Relaxed point defects in MoIn6O12 (R-3)

Each is one defect in a periodic cell, named by the atoms that it adds and removes. Nearby atoms may have rearranged, and its site needn't be the most stable one. Unless it was free, the lattice is the bulk crystal's, which may come from another functional.

One interstitial In atom (In25Mo4O48, charge +2, atomic moments summing to 0.9 μB), loosely relaxed in r2SCAN:
77
Lattice="-4.754 -8.2342 0 4.754 -8.2342 0 0 -5.4894 11.9341" pbc="T T T"
Mo 0.003 -16.471 0.059
In -0.848 -13.027 0.205
In 2.202 -10.691 0.213
In -1.352 -9.212 0.21
O 1.149 -12.61 0.581
O -1.989 -11.154 0.577
O 0.833 -9.175 0.589
O -0.92 -15.169 1.084
O 4.094 -9.687 1.092
O -3.158 -8.086 1.085
O 1.007 -6.783 1.79
O -1.619 -5.715 1.789
O 0.615 -3.985 1.794
O -0.808 -12.771 2.46
O 1.957 -10.782 2.464
O -1.162 -9.389 2.478
Mo -0.004 -5.504 2.53
In -2.208 -11.308 2.824
In 1.366 -12.717 2.854
In 0.814 -8.95 2.871
In -1.329 -14.674 3.193
In 3.864 -10.28 3.203
In -2.542 -7.984 3.204
O 0.91 -14.642 3.554
O -3.618 -9.963 3.6
O 2.713 -8.364 3.555
O -0.602 -6.945 3.888
O 1.601 -5.258 3.889
O -0.977 -4.209 3.886
O 1.146 -12.25 5.015
O -1.542 -11.343 4.996
O 0.505 -9.331 5.053
In 0.005 -5.453 5.331
O -1.089 -14.802 5.389
O 3.811 -10.03 5.419
O -2.747 -8.114 5.401
In 0.951 -14.427 5.789
In -3.511 -10.027 5.813
In 2.515 -8.404 5.772
Mo -0.038 -11.006 6.044
In 2.969 -11.731 6.229
In -0.84 -7.994 6.24
In -2.156 -13.284 6.295
O 2.937 -13.861 6.438
O -3.886 -12.042 6.419
O 1.058 -6.955 6.433
O -0.354 -12.636 7.148
O 1.463 -10.581 7.175
O -1.209 -9.847 7.155
O -1.629 -16.441 7.845
O 0.849 -15.123 7.849
O 0.747 -17.887 7.861
O 3.555 -12.063 8.334
O -2.742 -13.506 8.399
O -0.811 -7.344 8.365
In 2.599 -14.048 8.747
In -3.953 -11.682 8.753
In 1.368 -7.209 8.767
Mo -0.003 -16.457 8.95
In -0.85 -13.004 9.232
In 2.204 -10.702 9.238
In -1.346 -9.214 9.22
O 1.186 -12.663 9.508
O -2.04 -11.151 9.511
O 0.866 -9.139 9.507
O -0.705 -17.893 10
O 1.581 -16.367 10
O -0.892 -15.141 9.99
O 0.572 -20.471 10.875
O 3.174 -13.982 10.876
O 1.003 -6.746 10.884
O -0.866 -12.778 11.409
O 1.998 -10.839 11.416
O -1.13 -9.323 11.409
In 1.411 -12.84 11.646
In -2.304 -11.267 11.641
In 0.897 -8.85 11.642

O in place of one Mo atom (In24Mo3O49, charge +2, atomic moments summing to 3.4 μB), loosely relaxed in r2SCAN:
76
Lattice="-4.754 -8.2342 0 4.754 -8.2342 0 0 -5.4894 11.9341" pbc="T T T"
In -0.847 -13.002 0.078
In 2.168 -10.724 0.159
In -1.331 -9.195 0.191
O 1.142 -12.621 0.549
O -1.905 -11.162 0.517
O 0.887 -9.141 0.583
O 3.578 -7.012 0.864
O -0.501 -2.18 0.996
O -2.813 -7.695 1.054
O 0.743 -4.051 1.891
O 1.028 -6.736 2.004
O -1.522 -5.557 1.971
O -0.909 -12.878 2.337
O -1.155 -9.362 2.448
O 1.949 -10.835 2.457
In 1.246 -12.749 2.775
In -2.216 -11.304 2.8
In 0.86 -8.965 2.79
Mo -0.066 -5.566 3.107
In -1.434 -14.681 3.234
In 3.854 -10.34 3.213
In -2.594 -8.023 3.227
O 0.819 -14.685 3.493
O -3.651 -9.888 3.501
O 2.797 -8.423 3.48
O 1.626 -5.211 4.037
O -0.639 -6.996 4.079
O -0.859 -4.185 4.085
O 0.897 -12.299 4.898
O -1.592 -11.1 4.902
O 0.674 -9.503 4.92
O -1.163 -14.82 5.419
O 3.893 -10.034 5.433
O -2.747 -8.078 5.397
In 0.862 -14.399 5.706
In 2.522 -8.514 5.74
In -3.422 -10 5.782
Mo -0.019 -10.966 5.969
In -2.543 -13.416 6.2
In 3.379 -11.94 6.203
In -0.87 -7.565 6.218
O 2.762 -13.901 6.484
O -3.916 -11.897 6.54
O 1.141 -7.112 6.502
O 1.606 -10.84 7.014
O -0.899 -9.668 7.05
O -0.689 -12.403 7.064
O 0.652 -15.053 7.78
O 1.127 -17.731 7.927
O -1.585 -16.611 7.883
O 3.582 -12.123 8.414
O -0.82 -7.259 8.408
O -2.781 -13.534 8.451
In 2.501 -14.059 8.715
In -3.956 -11.594 8.727
In 1.322 -7.266 8.72
Mo -0.027 -16.409 8.881
In 2.156 -10.729 9.124
In -1.476 -9.194 9.113
In -0.887 -12.965 9.181
O 1.153 -12.712 9.543
O 0.782 -9.186 9.455
O -2.124 -11.156 9.656
O -0.534 -17.974 9.902
O 1.737 -16.113 9.975
O -0.761 -15.177 10.024
O -3.267 -15.128 10.899
O 0.241 -20.383 11.015
O 3.322 -13.897 11.017
O 1.982 -10.779 11.307
O -0.789 -12.758 11.399
O -1.139 -9.429 11.393
In 0.893 -8.911 11.692
O 4.333 -13.234 11.782
In 1.358 -12.701 11.807
In -2.249 -11.335 11.841

O in place of one Mo atom (In24Mo3O49, charge +4, atomic moments summing to 3.4 μB), loosely relaxed in r2SCAN:
76
Lattice="-4.754 -8.2342 0 4.754 -8.2342 0 0 -5.4894 11.9341" pbc="T T T"
In -0.86 -12.934 0.134
In 2.154 -10.755 0.181
In -1.259 -9.108 0.453
O 1.139 -12.626 0.564
O -1.993 -11.06 0.569
O 0.905 -9.147 0.589
O 3.612 -7.003 0.839
O -0.471 -2.12 0.895
O -2.863 -7.718 1.068
O -1.513 -5.59 1.936
O 1.001 -6.782 2.029
O 0.729 -4.054 1.977
O -0.889 -12.857 2.341
O 1.981 -10.84 2.436
O -1.121 -9.339 2.583
In 1.261 -12.741 2.809
In -2.205 -11.311 2.833
In 0.914 -8.953 2.819
Mo -0.115 -5.598 3.109
In -1.417 -14.68 3.215
In 3.877 -10.369 3.178
In -2.628 -7.992 3.267
O 0.812 -14.65 3.535
O -3.652 -9.879 3.463
O 2.848 -8.431 3.469
O 1.636 -5.197 3.985
O -0.685 -6.988 4.123
O -0.898 -4.214 4.087
O 0.937 -12.273 4.943
O -1.603 -11.1 4.93
O 0.695 -9.53 4.925
O -1.184 -14.824 5.411
O 3.873 -10.073 5.413
O -2.838 -8.093 5.452
In -3.44 -10.08 5.666
In 2.56 -8.506 5.704
In 0.803 -14.377 5.776
Mo 0.003 -10.934 5.981
In -2.545 -13.402 6.13
In 3.323 -11.948 6.191
In -0.951 -7.575 6.234
O 1.092 -7.14 6.414
O 2.711 -13.908 6.531
O -3.947 -11.94 6.531
O -0.704 -12.428 7.023
O 1.562 -10.811 7.092
O -0.914 -9.661 7.091
O 1.017 -17.793 7.801
O -1.555 -16.596 7.868
O 0.551 -14.934 7.956
O -2.755 -13.61 8.431
O 3.565 -12.08 8.413
O -0.876 -7.266 8.458
In 1.299 -7.349 8.518
In 2.478 -14.001 8.717
In -3.936 -11.827 8.704
Mo 0.098 -16.61 8.76
In -0.843 -12.919 9.099
In 2.167 -10.688 9.175
In -1.368 -9.219 9.183
O 1.154 -12.645 9.589
O -2.158 -11.154 9.583
O 0.819 -9.098 9.571
O -0.648 -17.822 9.965
O 1.577 -16.215 9.972
O -0.941 -15.125 10.078
O -2.257 -15.181 10.382
O 0.24 -20.304 10.958
O 3.293 -13.826 10.988
O -0.816 -12.759 11.394
O 1.999 -10.767 11.359
O -1.174 -9.437 11.384
O 4.307 -13.2 11.743
In 1.347 -12.684 11.831
In -2.312 -11.363 11.8
In 0.872 -9.008 11.788

O in place of one Mo atom (In24Mo3O49, charge -2, atomic moments summing to 1.7 μB), loosely relaxed in r2SCAN:
76
Lattice="-4.754 -8.2342 0 4.754 -8.2342 0 0 -5.4894 11.9341" pbc="T T T"
O 4.224 -8.68 0.004
In -0.82 -13.253 0.134
In 2.123 -10.742 0.091
In -1.472 -9.268 0.08
O 1.107 -12.532 0.612
O -1.858 -11.282 0.617
O 0.804 -9.192 0.565
O -0.615 -1.541 0.852
O -2.812 -7.728 1.041
O 3.219 -6.787 1.112
O -1.615 -5.496 1.946
O 0.693 -6.841 2.012
O 0.616 -3.954 1.956
O 2.083 -10.796 2.409
O -1.16 -9.366 2.474
O -0.78 -12.765 2.576
In 1.337 -12.72 2.784
In -2.215 -11.303 2.758
In 0.862 -9.002 2.752
Mo -0.064 -5.471 3.002
In -1.384 -14.674 3.169
In -2.524 -7.968 3.21
In 3.902 -10.325 3.263
O 0.866 -14.68 3.536
O -3.628 -9.859 3.505
O 2.763 -8.42 3.538
O 1.581 -5.287 4.031
O -0.752 -6.853 4.12
O -0.968 -4.135 4.124
O 0.922 -12.258 4.897
O -1.62 -11.134 4.924
O 0.65 -9.493 4.895
O -1.158 -14.799 5.386
O -2.763 -8.097 5.426
O 3.934 -10.002 5.468
In 0.864 -14.431 5.732
In 2.506 -8.511 5.735
In -3.388 -10.022 5.804
Mo -0.021 -10.993 5.96
In -2.56 -13.452 6.163
In 3.409 -11.932 6.207
In -0.858 -7.557 6.176
O 2.772 -13.892 6.485
O 1.132 -7.115 6.506
O -3.893 -11.924 6.553
O -0.619 -12.402 7.05
O 1.623 -10.803 7.002
O -0.933 -9.646 6.997
O -1.569 -16.53 7.798
O 0.654 -14.96 7.793
O 0.953 -17.797 7.901
O -2.713 -13.572 8.384
O 3.599 -12.12 8.404
O -0.811 -7.263 8.41
In 2.482 -14.097 8.674
In -3.877 -11.701 8.816
In 1.367 -7.266 8.796
Mo -0.05 -16.489 8.903
In 2.143 -10.777 9.143
In -1.347 -9.221 9.148
In -0.801 -13.035 9.177
O 0.807 -9.225 9.349
O -1.894 -11.192 9.419
O 1.233 -12.746 9.598
O 1.671 -16.288 9.888
O -0.798 -17.777 9.951
O -0.71 -15.097 9.971
O 0.532 -20.007 10.861
O -3.294 -15.239 10.875
O 3.14 -14.235 11.073
O 1.898 -10.767 11.282
O -0.806 -12.754 11.395
O -1.133 -9.368 11.365
In -2.323 -11.317 11.727
In 0.908 -8.893 11.707
In 1.391 -12.712 11.896

O in place of one Mo atom (In24Mo3O49, charge -4), loosely relaxed in r2SCAN:
76
Lattice="-4.754 -8.2342 0 4.754 -8.2342 0 0 -5.4894 11.9341" pbc="T T T"
In -0.734 -13.136 0.036
In 2.221 -10.557 0.069
In -1.528 -9.159 0.109
O 1.192 -12.466 0.589
O -1.825 -11.226 0.591
O 0.674 -9.212 0.644
O 4.435 -8.25 0.965
O -2.59 -7.637 1.117
O 3.367 -7.246 1.14
O 3.945 -9.59 1.202
O 0.85 -6.769 1.944
O 0.716 -3.964 1.926
O -1.534 -5.36 1.951
O -0.834 -12.929 2.343
O 1.999 -10.795 2.507
O -1.143 -9.49 2.626
In 1.29 -12.719 2.732
In -2.186 -11.357 2.754
In 0.829 -8.965 2.771
Mo -0.012 -5.455 2.931
In -2.527 -7.988 3.137
In -1.378 -14.729 3.227
In 3.875 -10.307 3.258
O 0.863 -14.657 3.547
O -3.621 -9.895 3.543
O 2.685 -8.408 3.632
O -0.686 -6.877 4.036
O 1.7 -5.267 4.016
O -0.828 -4.135 4.13
O 0.942 -12.251 4.857
O -1.577 -11.174 4.885
O 0.575 -9.43 4.961
O -1.111 -14.854 5.436
O -2.728 -8.092 5.389
O 3.918 -10.006 5.45
In 0.889 -14.396 5.742
In -3.392 -10.02 5.758
In 2.496 -8.537 5.82
Mo -0.023 -10.981 5.95
In -2.535 -13.46 6.144
In -0.847 -7.564 6.126
In 3.447 -11.939 6.179
O 2.792 -13.887 6.478
O -3.859 -11.924 6.512
O 1.115 -7.081 6.493
O 1.646 -10.775 6.943
O -0.601 -12.501 6.971
O -0.988 -9.759 7.031
O 0.816 -17.829 7.805
O -1.644 -16.493 7.846
O 0.765 -15.077 7.797
O -0.835 -7.341 8.344
O -2.749 -13.539 8.382
O 3.637 -12.108 8.361
In 2.542 -14.029 8.734
In -3.882 -11.639 8.808
In 1.357 -7.253 8.819
Mo -0.002 -16.459 8.92
In -0.837 -12.978 9.124
In 2.199 -10.721 9.106
In -1.309 -9.225 9.201
O 1.155 -12.537 9.305
O -1.927 -11.154 9.42
O 0.811 -9.247 9.4
O -0.909 -17.773 9.911
O 1.541 -16.641 9.947
O -0.662 -15.054 9.943
O 2.658 -14.32 10.767
O 0.531 -19.947 10.863
O -3.313 -15.224 10.875
O -0.726 -12.7 11.257
O 2.023 -10.875 11.375
O -1.078 -9.299 11.413
In 1.409 -12.873 11.672
In 0.981 -8.901 11.687
In -2.299 -11.359 11.776

O in place of one Mo atom (In24Mo3O49, charge -6), loosely relaxed in r2SCAN:
76
Lattice="-4.754 -8.2342 0 4.754 -8.2342 0 0 -5.4894 11.9341" pbc="T T T"
In -0.789 -13.147 0.077
In 2.35 -10.598 0.116
In -1.51 -9.175 0.103
O 1.162 -12.472 0.614
O -1.85 -11.236 0.592
O 0.721 -9.258 0.587
O 3.145 -6.743 1.018
O -2.592 -7.658 1.101
O -0.52 -2.18 1.078
O -0.553 -15.868 1.611
O 0.646 -6.894 1.905
O 0.96 -4.247 1.943
O -1.537 -5.325 1.952
O -0.756 -12.837 2.534
O 1.926 -10.714 2.582
O -1.162 -9.462 2.583
In -2.142 -11.312 2.745
In 0.793 -8.92 2.735
In 1.366 -12.677 2.757
Mo 0.017 -5.476 2.93
In 3.885 -10.161 3.085
In -2.523 -7.938 3.132
In -1.273 -14.727 3.267
O -3.593 -9.89 3.53
O 0.99 -14.563 3.672
O 2.596 -8.366 3.684
O -0.715 -6.928 4.064
O 1.654 -5.452 4.082
O -0.805 -4.113 4.064
O 1.055 -12.187 4.928
O -1.615 -11.262 4.913
O 0.471 -9.471 4.91
O 3.924 -10 5.371
O -2.761 -8.112 5.426
O -1.08 -14.874 5.468
In -3.416 -10.044 5.735
In 0.902 -14.384 5.817
In 2.507 -8.562 5.833
Mo -0.017 -10.966 5.916
In -2.53 -13.474 6.133
In 3.402 -11.916 6.103
In -0.866 -7.563 6.121
O 2.823 -13.87 6.487
O -3.898 -11.951 6.482
O 1.114 -7.14 6.498
O 1.665 -10.665 6.939
O -0.559 -12.533 6.952
O -0.986 -9.752 7.017
O 0.832 -17.834 7.794
O -1.602 -16.488 7.838
O 0.807 -15.059 7.837
O -2.754 -13.568 8.33
O 3.61 -12.069 8.333
O -0.855 -7.343 8.336
In 2.572 -14.017 8.765
In -3.9 -11.659 8.77
In 1.363 -7.274 8.786
Mo 0.021 -16.476 8.954
In -0.832 -13.007 9.091
In 2.168 -10.696 9.119
In -1.322 -9.274 9.148
O 1.159 -12.547 9.298
O -1.938 -11.214 9.286
O 0.788 -9.212 9.344
O -0.888 -17.771 9.923
O -0.656 -15.061 9.93
O 1.564 -16.622 9.951
O 0.54 -19.925 10.821
O -3.262 -15.216 10.82
O 2.731 -14.291 10.801
O -0.748 -12.734 11.221
O 1.904 -10.785 11.294
O -1.134 -9.528 11.265
In 1.407 -12.848 11.672
In -2.32 -11.38 11.778
In 0.841 -8.808 11.761

O in place of one Mo atom (In24Mo3O49, charge +3, atomic moments summing to 0.8 μB), loosely relaxed in r2SCAN:
76
Lattice="-4.754 -8.2342 0 4.754 -8.2342 0 0 -5.4894 11.9341" pbc="T T T"
In -0.879 -12.921 0.131
In 2.219 -10.762 0.194
In -1.252 -9.116 0.445
O -2.034 -11.061 0.538
O 1.12 -12.616 0.562
O 0.923 -9.167 0.58
O 3.624 -6.981 0.829
O -0.45 -1.912 0.927
O -2.847 -7.699 1.077
O -1.52 -5.593 1.93
O 1.03 -6.778 2.031
O 0.606 -3.946 1.994
O -0.913 -12.851 2.343
O 2.013 -10.851 2.443
O -1.109 -9.364 2.56
In 1.265 -12.75 2.793
In -2.269 -11.333 2.812
In 0.923 -8.952 2.808
Mo -0.082 -5.522 3.085
In -1.433 -14.68 3.221
In 3.921 -10.357 3.151
In -2.578 -7.973 3.276
O 0.809 -14.655 3.526
O -3.619 -9.853 3.514
O 2.85 -8.437 3.479
O 1.632 -5.223 4.031
O -0.688 -6.96 4.089
O -0.915 -4.225 4.127
O 0.943 -12.28 4.94
O -1.595 -11.117 4.92
O 0.694 -9.539 4.92
O -1.172 -14.846 5.416
O 3.891 -10.073 5.417
O -2.82 -8.087 5.462
In -3.431 -10.075 5.682
In 2.567 -8.522 5.705
In 0.807 -14.381 5.773
Mo -0.011 -10.943 5.964
In -2.544 -13.427 6.135
In 3.308 -11.938 6.192
In -0.933 -7.556 6.206
O 1.101 -7.166 6.427
O 2.712 -13.908 6.536
O -3.936 -11.942 6.532
O -0.7 -12.44 7.023
O 1.561 -10.813 7.091
O -0.919 -9.668 7.079
O 1.026 -17.79 7.81
O -1.549 -16.597 7.869
O 0.544 -14.932 7.95
O -2.766 -13.642 8.42
O 3.561 -12.09 8.414
In 1.304 -7.379 8.528
O -0.882 -7.285 8.453
In 2.477 -14.014 8.713
In -3.942 -11.847 8.692
Mo 0.102 -16.613 8.777
In -0.845 -12.949 9.104
In 2.158 -10.699 9.183
In -1.36 -9.258 9.179
O -2.167 -11.203 9.54
O 1.161 -12.663 9.595
O 0.821 -9.112 9.575
O -0.664 -17.837 9.959
O 1.548 -16.204 9.981
O -0.94 -15.118 10.086
O -2.262 -15.191 10.407
O 0.254 -20.309 10.946
O 3.313 -13.836 10.995
O -1.207 -9.464 11.317
O -0.811 -12.759 11.405
O 1.967 -10.758 11.374
O 4.329 -13.188 11.743
In 1.348 -12.688 11.843
In -2.291 -11.332 11.78
In 0.778 -9.009 11.837

O in place of one Mo atom (In24Mo3O49, charge +1, atomic moments summing to 2.4 μB), loosely relaxed in r2SCAN:
76
Lattice="-4.754 -8.2342 0 4.754 -8.2342 0 0 -5.4894 11.9341" pbc="T T T"
In -0.849 -12.912 0.105
In 2.233 -10.658 0.16
In -1.382 -9.152 0.208
O 1.152 -12.619 0.55
O -1.956 -11.134 0.564
O 0.79 -9.195 0.591
O 3.774 -6.998 0.836
O -0.489 -1.929 1.036
O -2.818 -7.641 1.072
O 0.717 -4.087 1.942
O 1.051 -6.801 1.977
O -1.547 -5.633 1.968
O -0.911 -12.874 2.364
O 1.989 -10.826 2.436
O -1.154 -9.362 2.46
In 1.298 -12.758 2.766
In -2.205 -11.271 2.783
In 0.859 -8.921 2.785
Mo 0.029 -5.489 3.044
In 3.884 -10.312 3.205
In -2.523 -7.954 3.227
In -1.4 -14.681 3.276
O 0.816 -14.675 3.519
O -3.619 -9.868 3.523
O 2.805 -8.409 3.499
O -0.626 -6.986 4.045
O 1.617 -5.319 4.11
O -0.887 -4.207 4.076
O 0.928 -12.302 4.9
O -1.581 -11.113 4.892
O 0.69 -9.532 4.901
O 3.89 -10.049 5.415
O -2.755 -8.061 5.415
O -1.141 -14.851 5.46
In 0.867 -14.393 5.742
In -3.419 -9.999 5.748
In 2.527 -8.538 5.768
Mo -0.01 -10.969 5.963
In -2.541 -13.452 6.213
In 3.374 -11.948 6.179
In -0.867 -7.54 6.179
O 2.766 -13.893 6.514
O -3.919 -11.917 6.483
O 1.135 -7.142 6.519
O -0.683 -12.431 7.032
O 1.618 -10.839 7.016
O -0.892 -9.685 7.052
O 0.665 -15.029 7.839
O 1.023 -17.751 7.856
O -1.599 -16.629 7.886
O -2.797 -13.544 8.421
O 3.617 -12.132 8.442
O -0.86 -7.302 8.41
In -3.931 -11.577 8.647
In 2.514 -14.027 8.741
In 1.317 -7.277 8.728
Mo -0.018 -16.418 8.908
In 2.195 -10.705 9.143
In -1.416 -9.222 9.149
In -0.897 -12.978 9.155
O 1.125 -12.615 9.46
O 0.825 -9.176 9.5
O -2.14 -11.165 9.601
O -0.611 -17.994 9.912
O 1.597 -16.325 9.99
O -0.847 -15.175 10.014
O -3.326 -15.093 10.902
O 2.875 -14.187 10.927
O 0.286 -20.419 11.015
O -0.784 -12.75 11.335
O 2.007 -10.816 11.368
O -1.136 -9.389 11.362
O -0.244 -21.333 11.821
In 1.343 -12.755 11.766
In -2.149 -11.251 11.817
In 0.853 -8.899 11.754

O in place of one Mo atom (In24Mo3O49, charge -1, atomic moments summing to 2.6 μB), loosely relaxed in r2SCAN:
76
Lattice="-4.754 -8.2342 0 4.754 -8.2342 0 0 -5.4894 11.9341" pbc="T T T"
O 4.214 -8.673 0.007
In 2.118 -10.731 0.083
In -1.461 -9.202 0.139
In -0.877 -13.15 0.196
O 1.11 -12.569 0.558
O -1.913 -11.215 0.601
O 0.794 -9.192 0.585
O -0.633 -1.566 0.839
O -2.822 -7.702 1.035
O 3.281 -6.802 1.079
O 0.762 -6.815 2.002
O -1.593 -5.483 1.953
O 0.608 -3.918 1.976
O 2.063 -10.813 2.404
O -0.796 -12.761 2.514
O -1.161 -9.362 2.486
In 1.331 -12.727 2.777
In -2.235 -11.295 2.781
In 0.863 -8.992 2.764
Mo -0.054 -5.48 3.021
In -1.371 -14.686 3.171
In 3.899 -10.346 3.237
In -2.554 -7.96 3.173
O 0.857 -14.658 3.537
O -3.643 -9.838 3.509
O 2.772 -8.431 3.522
O 1.611 -5.275 4.017
O -0.737 -6.866 4.101
O -0.959 -4.159 4.131
O 0.914 -12.261 4.897
O -1.616 -11.126 4.923
O 0.661 -9.495 4.908
O -1.148 -14.816 5.383
O -2.763 -8.086 5.411
O 3.919 -10.023 5.462
In 0.869 -14.439 5.746
In 2.518 -8.518 5.728
In -3.4 -10.012 5.778
Mo -0.014 -11 5.964
In -2.542 -13.454 6.146
In 3.402 -11.944 6.208
In -0.856 -7.571 6.166
O 2.77 -13.903 6.498
O -3.888 -11.929 6.519
O 1.137 -7.116 6.492
O -0.644 -12.408 7.048
O 1.61 -10.835 7.027
O -0.937 -9.65 7.011
O -1.577 -16.558 7.824
O 0.621 -14.939 7.825
O 0.946 -17.786 7.88
O -2.712 -13.576 8.385
O 3.629 -12.119 8.414
O -0.802 -7.277 8.402
In 2.495 -14.109 8.687
In -3.853 -11.705 8.726
In 1.355 -7.268 8.753
Mo -0.052 -16.496 8.917
In -1.345 -9.235 9.144
In -0.786 -13.066 9.162
In 2.168 -10.77 9.162
O 0.836 -9.202 9.401
O -1.949 -11.2 9.462
O 1.25 -12.729 9.578
O 1.669 -16.285 9.877
O -0.732 -17.85 9.973
O -0.775 -15.151 10.001
O 0.525 -20.041 10.875
O -3.333 -15.157 10.873
O 3.105 -14.223 11.072
O 1.893 -10.754 11.318
O -0.753 -12.756 11.351
O -1.153 -9.38 11.355
In 0.86 -8.873 11.748
In -2.241 -11.343 11.785
In 1.411 -12.725 11.876

O in place of one Mo atom (In24Mo3O49, charge -3, atomic moments summing to 0.9 μB), loosely relaxed in r2SCAN:
76
Lattice="-4.754 -8.2342 0 4.754 -8.2342 0 0 -5.4894 11.9341" pbc="T T T"
In -0.735 -13.123 0.034
In 2.207 -10.552 0.062
In -1.551 -9.188 0.121
O 1.183 -12.457 0.605
O -1.838 -11.245 0.603
O 0.674 -9.206 0.653
O 4.487 -8.253 0.67
O 4.099 -9.523 1.142
O -2.785 -7.692 1.123
O 3.567 -7.241 1.104
O -1.529 -5.459 1.927
O 0.68 -3.951 1.934
O 0.941 -6.756 1.95
O -0.838 -12.939 2.35
O 2.076 -10.782 2.439
O -1.158 -9.446 2.561
In 1.319 -12.714 2.736
In -2.186 -11.355 2.758
In 0.837 -8.962 2.78
Mo -0.002 -5.468 2.931
In -2.521 -7.982 3.185
In -1.367 -14.716 3.257
In 3.9 -10.306 3.268
O -3.615 -9.893 3.545
O 0.877 -14.651 3.557
O 2.722 -8.403 3.603
O -0.669 -6.902 4.028
O 1.686 -5.263 4.03
O -0.851 -4.159 4.112
O 0.943 -12.244 4.841
O -1.576 -11.15 4.874
O 0.609 -9.444 4.932
O -1.115 -14.85 5.446
O -2.735 -8.091 5.406
O 3.915 -10.017 5.45
In 0.887 -14.394 5.755
In -3.387 -10.025 5.774
In 2.497 -8.54 5.813
Mo -0.019 -10.986 5.956
In -0.85 -7.56 6.143
In -2.548 -13.467 6.16
In 3.444 -11.949 6.181
O 2.787 -13.889 6.487
O -3.87 -11.927 6.52
O 1.115 -7.092 6.503
O 1.633 -10.786 6.95
O -0.613 -12.483 6.971
O -0.971 -9.733 7.015
O 0.825 -17.827 7.819
O -1.641 -16.497 7.847
O 0.752 -15.063 7.814
O -2.759 -13.542 8.391
O 3.618 -12.112 8.374
O -0.842 -7.329 8.364
In 2.529 -14.026 8.756
In -3.893 -11.64 8.807
In 1.349 -7.258 8.827
Mo -0.013 -16.457 8.921
In -0.861 -12.992 9.143
In 2.189 -10.727 9.117
In -1.319 -9.219 9.191
O 1.121 -12.54 9.349
O -1.924 -11.153 9.431
O 0.803 -9.252 9.416
O -0.919 -17.77 9.919
O 1.535 -16.634 9.955
O -0.67 -15.055 9.965
O 2.655 -14.297 10.803
O 0.529 -19.942 10.864
O -3.322 -15.229 10.887
O -0.804 -12.726 11.326
O 2.023 -10.894 11.394
O -1.092 -9.28 11.42
In 1.353 -12.865 11.673
In -2.316 -11.308 11.749
In 0.972 -8.916 11.689

O in place of one Mo atom (In24Mo3O49, charge -5, atomic moments summing to 0.9 μB), loosely relaxed in r2SCAN:
76
Lattice="-4.754 -8.2342 0 4.754 -8.2342 0 0 -5.4894 11.9341" pbc="T T T"
In -0.768 -13.086 0.053
In 2.328 -10.581 0.12
In -1.541 -9.152 0.103
O 1.175 -12.454 0.624
O -1.876 -11.209 0.585
O 0.705 -9.245 0.604
O -2.67 -7.631 1.103
O 3.422 -6.937 1.141
O -0.551 -2.109 1.101
O -0.335 -16.172 1.225
O 0.792 -6.864 1.919
O 0.911 -4.207 1.946
O -1.539 -5.364 1.969
O -0.808 -12.84 2.444
O 1.908 -10.732 2.601
O -1.167 -9.432 2.56
In -2.15 -11.286 2.742
In 1.327 -12.687 2.764
In 0.803 -8.915 2.758
Mo 0.013 -5.472 2.932
In 3.88 -10.259 3.135
In -2.547 -7.952 3.137
In -1.352 -14.67 3.275
O 0.872 -14.617 3.584
O -3.603 -9.908 3.551
O 2.714 -8.368 3.582
O -0.691 -6.961 4.034
O 1.643 -5.401 4.104
O -0.81 -4.142 4.086
O 1.029 -12.255 4.923
O -1.563 -11.203 4.881
O 0.604 -9.479 4.925
O 3.893 -10.017 5.395
O -2.768 -8.087 5.402
O -1.102 -14.855 5.464
In -3.414 -10.026 5.747
In 0.892 -14.376 5.78
In 2.516 -8.526 5.786
Mo -0.005 -10.964 5.948
In 3.401 -11.929 6.133
In -0.871 -7.547 6.12
In -2.544 -13.466 6.169
O 2.818 -13.882 6.483
O -3.894 -11.929 6.489
O 1.11 -7.13 6.498
O -0.603 -12.505 6.961
O 1.617 -10.746 6.984
O -0.992 -9.73 6.996
O 0.839 -17.823 7.801
O -1.604 -16.486 7.816
O 0.794 -15.053 7.818
O 3.605 -12.082 8.347
O -0.855 -7.342 8.345
O -2.77 -13.557 8.355
In 2.561 -14.021 8.774
In -3.908 -11.642 8.776
In 1.363 -7.281 8.788
Mo 0.011 -16.45 8.935
In -0.85 -12.992 9.106
In 2.174 -10.712 9.157
In -1.328 -9.259 9.158
O 1.143 -12.548 9.324
O -1.944 -11.196 9.319
O 0.793 -9.227 9.385
O -0.911 -17.745 9.912
O -0.663 -15.044 9.928
O 1.552 -16.607 9.952
O 0.517 -19.884 10.83
O -3.281 -15.195 10.82
O 2.719 -14.27 10.82
O -0.771 -12.722 11.252
O -1.13 -9.498 11.292
O 1.977 -10.841 11.371
In 1.378 -12.858 11.675
In -2.329 -11.352 11.766
In 0.831 -8.777 11.767
